Relaxed crystal structures

VFeB6 (Pmmn), relaxed in r2SCAN:
{"group": "Pmmn", "origin": 2, "cell": {"a": 2.979, "b": 5.266, "c": 7.626}, "sites": [["V", "2a", 0.25, 0.25, 0.5204], ["Fe", "2a", 0.25, 0.25, 0.1387], ["B", "4e", 0.25, 0.5924, 0.0299], ["B", "4e", 0.25, 0.586, 0.2843], ["B", "4e", 0.75, 0.4119, 0.3182]]}

VFeB6 (Pmn21), relaxed in r2SCAN:
{"group": "Pmn2_1", "cell": {"a": 2.99, "b": 15.118, "c": 5.239}, "sites": [["V", "2a", 0, 0.3942, -0.0006], ["V", "2a", 0, 0.594, 0.008], ["Fe", "2a", 0, 0.0742, -0.007], ["Fe", "2a", 0, 0.7812, -0.0146], ["B", "2a", 0, 0.0234, 0.3594], ["B", "2a", 0, 0.0028, 0.6757], ["B", "2a", 0, 0.1244, 0.626], ["B", "2a", 0, 0.1468, 0.3086], ["B", "2a", 0, 0.8274, 0.6232], ["B", "2a", 0, 0.8438, 0.3129], ["B", "2a", 0, 0.717, 0.3492], ["B", "2a", 0, 0.6971, 0.6758], ["B", "2a", 0, 0.3108, 0.346], ["B", "2a", 0, 0.3062, 0.6724], ["B", "2a", 0, 0.5019, 0.3402], ["B", "2a", 0, 0.502, 0.6718]]}

TiFeB6 (Pmn21), relaxed in r2SCAN:
{"group": "Pmn2_1", "cell": {"a": 3.02, "b": 15.47, "c": 5.269}, "sites": [["Ti", "2a", 0, 0.3912, 0.001], ["Ti", "2a", 0, 0.6019, 0.0029], ["Fe", "2a", 0, 0.0727, -0.0039], ["Fe", "2a", 0, 0.7884, -0.0138], ["B", "2a", 0, 0.0213, 0.3594], ["B", "2a", 0, 0.0041, 0.6762], ["B", "2a", 0, 0.1229, 0.6295], ["B", "2a", 0, 0.1424, 0.3133], ["B", "2a", 0, 0.8345, 0.6293], ["B", "2a", 0, 0.8453, 0.3166], ["B", "2a", 0, 0.7186, 0.339], ["B", "2a", 0, 0.7073, 0.6698], ["B", "2a", 0, 0.3013, 0.3398], ["B", "2a", 0, 0.299, 0.6673], ["B", "2a", 0, 0.5016, 0.3362], ["B", "2a", 0, 0.5014, 0.6682]]}

TiFeB6 (Pmn21), relaxed in r2SCAN:
{"group": "Pmn2_1", "cell": {"a": 3.022, "b": 23.189, "c": 5.259}, "sites": [["Ti", "2a", 0, 0.6416, -0.009], ["Ti", "2a", 0, 0.3622, -0.0114], ["Ti", "2a", 0, 0.5009, -0.0106], ["Fe", "2a", 0, 0.048, 0.002], ["Fe", "2a", 0, 0.8554, -0.0034], ["Fe", "2a", 0, 0.2376, 0.0087], ["B", "2a", 0, 0.0158, 0.3702], ["B", "2a", 0, 0.0014, 0.6857], ["B", "2a", 0, 0.0813, 0.6332], ["B", "2a", 0, 0.0962, 0.3165], ["B", "2a", 0, 0.8216, 0.3657], ["B", "2a", 0, 0.8071, 0.6825], ["B", "2a", 0, 0.8884, 0.6321], ["B", "2a", 0, 0.9003, 0.3163], ["B", "2a", 0, 0.2074, 0.3666], ["B", "2a", 0, 0.1999, 0.6784], ["B", "2a", 0, 0.2846, 0.6532], ["B", "2a", 0, 0.2931, 0.3217], ["B", "2a", 0, 0.7021, 0.6526], ["B", "2a", 0, 0.7038, 0.3244], ["B", "2a", 0, 0.4302, 0.3231], ["B", "2a", 0, 0.43, 0.6558], ["B", "2a", 0, 0.5688, 0.3232], ["B", "2a", 0, 0.5689, 0.6561]]}

VFeB6 (Pmn21), relaxed in r2SCAN:
{"group": "Pmn2_1", "cell": {"a": 2.994, "b": 22.631, "c": 5.232}, "sites": [["V", "2a", 0, 0.6364, -0.009], ["V", "2a", 0, 0.3703, -0.0198], ["V", "2a", 0, 0.5013, -0.0169], ["Fe", "2a", 0, 0.0496, 0.0002], ["Fe", "2a", 0, 0.8513, -0.0032], ["Fe", "2a", 0, 0.2451, 0.0065], ["B", "2a", 0, 0.0167, 0.3696], ["B", "2a", 0, 0.0012, 0.6851], ["B", "2a", 0, 0.083, 0.6303], ["B", "2a", 0, 0.0991, 0.3142], ["B", "2a", 0, 0.8175, 0.3649], ["B", "2a", 0, 0.8018, 0.6827], ["B", "2a", 0, 0.8846, 0.6299], ["B", "2a", 0, 0.8982, 0.3142], ["B", "2a", 0, 0.2147, 0.3679], ["B", "2a", 0, 0.2041, 0.6782], ["B", "2a", 0, 0.2891, 0.6423], ["B", "2a", 0, 0.3022, 0.3139], ["B", "2a", 0, 0.6928, 0.6444], ["B", "2a", 0, 0.6958, 0.3171], ["B", "2a", 0, 0.4333, 0.3163], ["B", "2a", 0, 0.433, 0.6492], ["B", "2a", 0, 0.5651, 0.3174], ["B", "2a", 0, 0.5659, 0.6502]]}

V17B36 (P6/mmm), no spin, relaxed in r2SCAN:
{"group": "P6/mmm", "cell": {"a": 8.934, "c": 6.018}, "sites": [["V", "6j", 0.3347, 0, 0], ["V", "2c", "1/3", "2/3", 0], ["V", "1b", 0, 0, 0.5], ["V", "6k", 0.3338, 0, 0.5], ["V", "2d", "1/3", "2/3", 0.5], ["B", "12o", 0.11, 0.22, 0.2441], ["B", "12o", 0.2216, 0.4432, 0.2503], ["B", "12o", 0.4444, 0.8888, 0.2513]]}

VFeB6 (Pmn21), relaxed in r2SCAN:
{"group": "Pmn2_1", "cell": {"a": 2.994, "b": 30.155, "c": 5.23}, "sites": [["V", "2a", 0, 0.3479, 0.009], ["V", "2a", 0, 0.6472, 0.0183], ["V", "2a", 0, 0.5493, 0.016], ["V", "2a", 0, 0.4496, 0.0159], ["Fe", "2a", 0, 0.0375, 0.0007], ["Fe", "2a", 0, 0.8879, -0.0004], ["Fe", "2a", 0, 0.1866, 0.0033], ["Fe", "2a", 0, 0.741, -0.0064], ["B", "2a", 0, 0.0131, 0.3728], ["B", "2a", 0, 0.0003, 0.6876], ["B", "2a", 0, 0.0618, 0.629], ["B", "2a", 0, 0.0745, 0.3141], ["B", "2a", 0, 0.863, 0.3702], ["B", "2a", 0, 0.8506, 0.6859], ["B", "2a", 0, 0.9124, 0.6292], ["B", "2a", 0, 0.9244, 0.3138], ["B", "2a", 0, 0.1617, 0.3705], ["B", "2a", 0, 0.1512, 0.6862], ["B", "2a", 0, 0.2119, 0.6349], ["B", "2a", 0, 0.2238, 0.3174], ["B", "2a", 0, 0.7639, 0.6322], ["B", "2a", 0, 0.7719, 0.3216], ["B", "2a", 0, 0.708, 0.357], ["B", "2a", 0, 0.6983, 0.6853], ["B", "2a", 0, 0.3054, 0.3549], ["B", "2a", 0, 0.3032, 0.6824], ["B", "2a", 0, 0.5999, 0.6828], ["B", "2a", 0, 0.6, 0.3501], ["B", "2a", 0, 0.4012, 0.682], ["B", "2a", 0, 0.4008, 0.349], ["B", "2a", 0, 0.5001, 0.3497], ["B", "2a", 0, 0.5002, 0.6828]]}

VFeB6 (P63/mmc), relaxed in r2SCAN:
{"group": "P6_3/mmc", "cell": {"a": 5.139, "c": 5.799}, "sites": [["V", "2b", 0, 0, 0.25], ["Fe", "2c", "1/3", "2/3", 0.25], ["B", "12i", 0.3341, 0, 0]]}

VFeCuB6 (P63/mmc), relaxed in r2SCAN:
{"group": "P6_3/mmc", "cell": {"a": 5.178, "c": 6.236}, "sites": [["V", "2b", 0, 0, 0.25], ["Fe", "2c", "1/3", "2/3", 0.25], ["Cu", "2d", "1/3", "2/3", 0.75], ["B", "12i", 0.3344, 0, 0]]}
